Relaxed surfaces of Hf3Ti (P63/mmc)

Miller indices refer to the conventional cell with roughly a = 6.3 Å, c = 5.0 Å. A slab's termination, or an adsorbate's site, needn't be the most stable one. Unless it was free, the lattice is the bulk crystal's, which may come from another functional.

A (20-21) slab (24 Hf and 8 Ti atoms), relaxed in RPBE:
32
Lattice="6.3535 0 0 3.1768 11.4227 0 0 0 22.6644" pbc="T T F"
Hf 3.177 4.961 7.58
Hf 4.773 10.741 7.59
Hf 7.934 10.741 7.59
Ti 6.354 5.043 7.718
Hf 6.354 1.929 7.99
Hf 4.749 7.587 7.998
Hf 7.958 7.587 7.998
Ti 3.177 1.844 8.089
Ti 6.354 9.516 9.832
Hf 1.611 3.781 9.904
Hf 4.743 3.781 9.904
Hf 3.177 9.444 9.94
Ti 3.177 6.383 10.214
Hf 1.624 0.662 10.327
Hf 4.73 0.662 10.327
Hf 6.354 6.439 10.284
Hf 4.73 8.11 12.337
Hf 7.977 8.11 12.337
Hf 6.354 2.334 12.381
Ti 3.177 2.389 12.45
Hf 6.354 10.75 12.724
Hf 1.611 4.991 12.76
Hf 4.743 4.991 12.76
Ti 3.177 10.679 12.833
Ti 3.177 6.928 14.575
Hf 1.604 1.185 14.666
Hf 4.749 1.185 14.666
Hf 6.354 6.843 14.674
Ti 6.354 3.729 14.947
Hf 3.177 3.812 15.084
Hf 4.757 9.454 15.075
Hf 7.95 9.454 15.075

A (20-21) slab with Cl added as an adsorbate (1 Cl, 24 Hf and 8 Ti atoms), relaxed in RPBE with the first 16 atoms held:
33
Lattice="6.3535 0 0 3.1768 11.4227 0 0 0 22.6644" pbc="T T F"
Hf 3.177 4.961 6.33
Hf 4.773 10.741 6.34
Hf 7.934 10.741 6.34
Ti 6.354 5.043 6.468
Hf 6.354 1.929 6.74
Hf 4.749 7.587 6.748
Hf 7.958 7.587 6.748
Ti 3.177 1.844 6.839
Ti 6.354 9.516 8.582
Hf 1.611 3.781 8.654
Hf 4.743 3.781 8.654
Hf 3.177 9.444 8.69
Ti 3.177 6.383 8.964
Hf 6.354 6.439 9.034
Hf 1.624 0.662 9.077
Hf 4.73 0.662 9.077
Hf 4.731 8.111 11.084
Hf 7.975 8.096 11.078
Hf 6.344 2.328 11.153
Ti 3.169 2.387 11.227
Hf 1.597 4.977 11.548
Hf 4.73 5.011 11.481
Hf 6.357 10.751 11.457
Ti 3.2 10.671 11.579
Ti 3.203 6.929 13.311
Hf 1.608 1.141 13.394
Hf 4.73 1.17 13.387
Hf 6.312 6.84 13.416
Ti 6.274 3.777 13.736
Hf 4.769 9.472 13.823
Hf 7.95 9.451 13.807
Hf 3.238 3.873 13.868
Cl 1.447 3.003 15.568

A (20-21) slab with Cl added as an adsorbate (1 Cl, 24 Hf and 8 Ti atoms), relaxed in RPBE with the first 16 atoms held:
33
Lattice="6.3535 0 0 3.1768 11.4227 0 0 0 22.6644" pbc="T T F"
Hf 3.177 4.961 6.33
Hf 4.773 10.741 6.34
Hf 7.934 10.741 6.34
Ti 6.354 5.043 6.468
Hf 6.354 1.929 6.74
Hf 4.749 7.587 6.748
Hf 7.958 7.587 6.748
Ti 3.177 1.844 6.839
Ti 6.354 9.516 8.582
Hf 1.611 3.781 8.654
Hf 4.743 3.781 8.654
Hf 3.177 9.444 8.69
Ti 3.177 6.383 8.964
Hf 6.354 6.439 9.034
Hf 1.624 0.662 9.077
Hf 4.73 0.662 9.077
Hf 6.354 2.336 11.144
Hf 4.747 8.115 11.082
Hf 7.96 8.115 11.082
Ti 3.177 2.397 11.196
Hf 1.596 5.001 11.515
Hf 4.758 5.001 11.515
Hf 6.354 10.763 11.468
Ti 3.177 10.662 11.596
Ti 3.177 6.959 13.297
Hf 1.601 1.196 13.416
Hf 4.753 1.196 13.416
Hf 6.354 6.813 13.589
Ti 6.354 3.747 13.781
Hf 3.177 3.806 13.818
Hf 4.776 9.462 13.815
Hf 7.931 9.462 13.815
Cl 6.354 5.267 15.711

A (20-21) slab with Cl added as an adsorbate (1 Cl, 24 Hf and 8 Ti atoms), relaxed in RPBE with the first 16 atoms held:
33
Lattice="6.3535 0 0 3.1768 11.4227 0 0 0 22.6644" pbc="T T F"
Hf 3.177 4.961 6.33
Hf 4.773 10.741 6.34
Hf 7.934 10.741 6.34
Ti 6.354 5.043 6.468
Hf 6.354 1.929 6.74
Hf 4.749 7.587 6.748
Hf 7.958 7.587 6.748
Ti 3.177 1.844 6.839
Ti 6.354 9.516 8.582
Hf 1.611 3.781 8.654
Hf 4.743 3.781 8.654
Hf 3.177 9.444 8.69
Ti 3.177 6.383 8.964
Hf 6.354 6.439 9.034
Hf 1.624 0.662 9.077
Hf 4.73 0.662 9.077
Hf 6.354 2.339 11.128
Hf 4.726 8.108 11.113
Hf 7.981 8.108 11.113
Ti 3.177 2.375 11.199
Hf 1.605 4.995 11.497
Hf 4.748 4.995 11.497
Hf 6.354 10.745 11.501
Ti 3.177 10.714 11.553
Ti 3.177 6.913 13.298
Hf 1.592 1.2 13.415
Hf 4.762 1.2 13.415
Hf 6.354 6.801 13.399
Ti 6.354 3.774 13.673
Hf 3.177 3.824 13.826
Hf 4.702 9.512 13.847
Hf 8.005 9.512 13.847
Cl 6.354 8.612 15.685

A (20-21) slab with OH added as an adsorbate (1 H, 24 Hf, 1 O and 8 Ti atoms), relaxed in RPBE with the first 16 atoms held:
34
Lattice="6.3535 0 0 3.1768 11.4227 0 0 0 22.6644" pbc="T T F"
Hf 3.177 4.961 6.33
Hf 4.773 10.741 6.34
Hf 7.934 10.741 6.34
Ti 6.354 5.043 6.468
Hf 6.354 1.929 6.74
Hf 4.749 7.587 6.748
Hf 7.958 7.587 6.748
Ti 3.177 1.844 6.839
Ti 6.354 9.516 8.582
Hf 1.611 3.781 8.654
Hf 4.743 3.781 8.654
Hf 3.177 9.444 8.69
Ti 3.177 6.383 8.964
Hf 6.354 6.439 9.034
Hf 1.624 0.662 9.077
Hf 4.73 0.662 9.077
Hf 4.732 8.109 11.091
Hf 7.979 8.088 11.081
Hf 6.348 2.335 11.16
Ti 3.172 2.386 11.236
Hf 1.603 4.98 11.544
Hf 4.737 5.017 11.485
Hf 6.361 10.739 11.451
Ti 3.191 10.658 11.571
Ti 3.207 6.924 13.324
Hf 1.607 1.143 13.396
Hf 4.733 1.161 13.381
Hf 6.315 6.838 13.424
Ti 6.3 3.772 13.749
Hf 4.767 9.471 13.832
Hf 7.95 9.455 13.804
Hf 3.219 3.858 13.863
O 1.49 3.001 14.933
H 1.418 2.756 15.872

A (20-21) slab with OH added as an adsorbate (1 H, 24 Hf, 1 O and 8 Ti atoms), relaxed in RPBE with the first 16 atoms held:
34
Lattice="6.3535 0 0 3.1768 11.4227 0 0 0 22.6644" pbc="T T F"
Hf 3.177 4.961 6.33
Hf 4.773 10.741 6.34
Hf 7.934 10.741 6.34
Ti 6.354 5.043 6.468
Hf 6.354 1.929 6.74
Hf 4.749 7.587 6.748
Hf 7.958 7.587 6.748
Ti 3.177 1.844 6.839
Ti 6.354 9.516 8.582
Hf 1.611 3.781 8.654
Hf 4.743 3.781 8.654
Hf 3.177 9.444 8.69
Ti 3.177 6.383 8.964
Hf 6.354 6.439 9.034
Hf 1.624 0.662 9.077
Hf 4.73 0.662 9.077
Hf 6.354 2.337 11.13
Hf 4.727 8.109 11.124
Hf 7.981 8.109 11.124
Ti 3.177 2.368 11.202
Hf 1.611 4.985 11.49
Hf 4.743 4.986 11.489
Hf 6.354 10.745 11.507
Ti 3.177 10.728 11.553
Ti 3.18 6.908 13.291
Hf 1.587 1.198 13.426
Hf 4.767 1.198 13.425
Hf 6.352 6.792 13.396
Ti 6.354 3.769 13.683
Hf 3.178 3.83 13.822
Hf 4.714 9.513 13.848
Hf 7.997 9.512 13.846
O 6.357 8.619 15.02
H 6.355 8.357 15.958

A (0001) slab (12 Hf and 4 Ti atoms), relaxed in RPBE:
16
Lattice="6.3535 0 0 -3.1768 5.5023 0 0 0 22.5076" pbc="T T F"
Hf 1.607 0.928 7.579
Hf 4.747 0.928 7.579
Hf 3.177 3.647 7.579
Ti 0 3.668 7.69
Ti 3.177 1.834 9.874
Hf 0 1.855 9.95
Hf -1.57 4.575 9.95
Hf 1.57 4.575 9.95
Hf 1.607 0.928 12.558
Hf 4.747 0.928 12.558
Hf 3.177 3.647 12.558
Ti 0 3.668 12.634
Ti 3.177 1.834 14.818
Hf 0 1.855 14.929
Hf -1.57 4.575 14.929
Hf 1.57 4.575 14.929

A (0001) slab with Cl added as an adsorbate (1 Cl, 12 Hf and 4 Ti atoms), relaxed in RPBE with the first 8 atoms held:
17
Lattice="6.3535 0 0 -3.1768 5.5023 0 0 0 22.5076" pbc="T T F"
Hf 1.607 0.928 6.329
Hf 4.747 0.928 6.329
Hf 3.177 3.647 6.329
Ti 0 3.668 6.44
Ti 3.177 1.834 8.624
Hf 0 1.855 8.7
Hf -1.57 4.575 8.7
Hf 1.57 4.575 8.7
Hf 1.627 0.9 11.329
Hf 4.726 0.9 11.329
Hf 3.177 3.615 11.25
Ti 0 3.677 11.388
Hf 0 1.857 13.64
Ti 3.177 1.925 13.623
Hf -1.643 4.505 13.693
Hf 1.643 4.505 13.693
Cl 3.177 0.163 15.478

A (0001) slab with Cl added as an adsorbate (1 Cl, 12 Hf and 4 Ti atoms), relaxed in RPBE with the first 8 atoms held:
17
Lattice="6.3535 0 0 -3.1768 5.5023 0 0 0 22.5076" pbc="T T F"
Hf 1.607 0.928 6.329
Hf 4.747 0.928 6.329
Hf 3.177 3.647 6.329
Ti 0 3.668 6.44
Ti 3.177 1.834 8.624
Hf 0 1.855 8.7
Hf -1.57 4.575 8.7
Hf 1.57 4.575 8.7
Hf 1.601 0.924 11.291
Hf 4.753 0.924 11.291
Hf 3.177 3.654 11.291
Ti 0 3.668 11.476
Ti 3.177 1.834 13.471
Hf 0 1.799 13.755
Hf -1.619 4.603 13.755
Hf 1.619 4.603 13.755
Cl 0 3.668 15.709

A (0001) slab with OH added as an adsorbate (1 H, 12 Hf, 1 O and 4 Ti atoms), relaxed in RPBE with the first 8 atoms held:
18
Lattice="6.3535 0 0 -3.1768 5.5023 0 0 0 22.5076" pbc="T T F"
Hf 1.607 0.928 6.329
Hf 4.747 0.928 6.329
Hf 3.177 3.647 6.329
Ti 0 3.668 6.44
Ti 3.177 1.834 8.624
Hf 0 1.855 8.7
Hf -1.57 4.575 8.7
Hf 1.57 4.575 8.7
Hf 1.6 0.925 11.316
Hf 4.754 0.922 11.318
Ti 0.003 3.667 11.346
Hf 3.18 3.655 11.319
Ti 3.177 1.831 13.538
Hf -0.001 1.889 13.705
Hf -1.535 4.56 13.709
Hf 1.542 4.554 13.71
O 0.002 0 14.988
H 0.002 0.007 15.96

A (0001) slab with OH added as an adsorbate (1 H, 12 Hf, 1 O and 4 Ti atoms), relaxed in RPBE with the first 8 atoms held:
18
Lattice="6.3535 0 0 -3.1768 5.5023 0 0 0 22.5076" pbc="T T F"
Hf 1.607 0.928 6.329
Hf 4.747 0.928 6.329
Hf 3.177 3.647 6.329
Ti 0 3.668 6.44
Ti 3.177 1.834 8.624
Hf 0 1.855 8.7
Hf -1.57 4.575 8.7
Hf 1.57 4.575 8.7
Hf 1.623 0.94 11.289
Hf 4.747 0.955 11.315
Hf 3.199 3.636 11.312
Ti -0.03 3.652 11.387
Ti 3.146 1.819 13.637
Hf 1.554 4.565 13.613
Hf 0.035 1.829 13.712
Hf -1.577 4.62 13.707
O 4.657 2.691 14.908
H 4.573 2.652 15.876
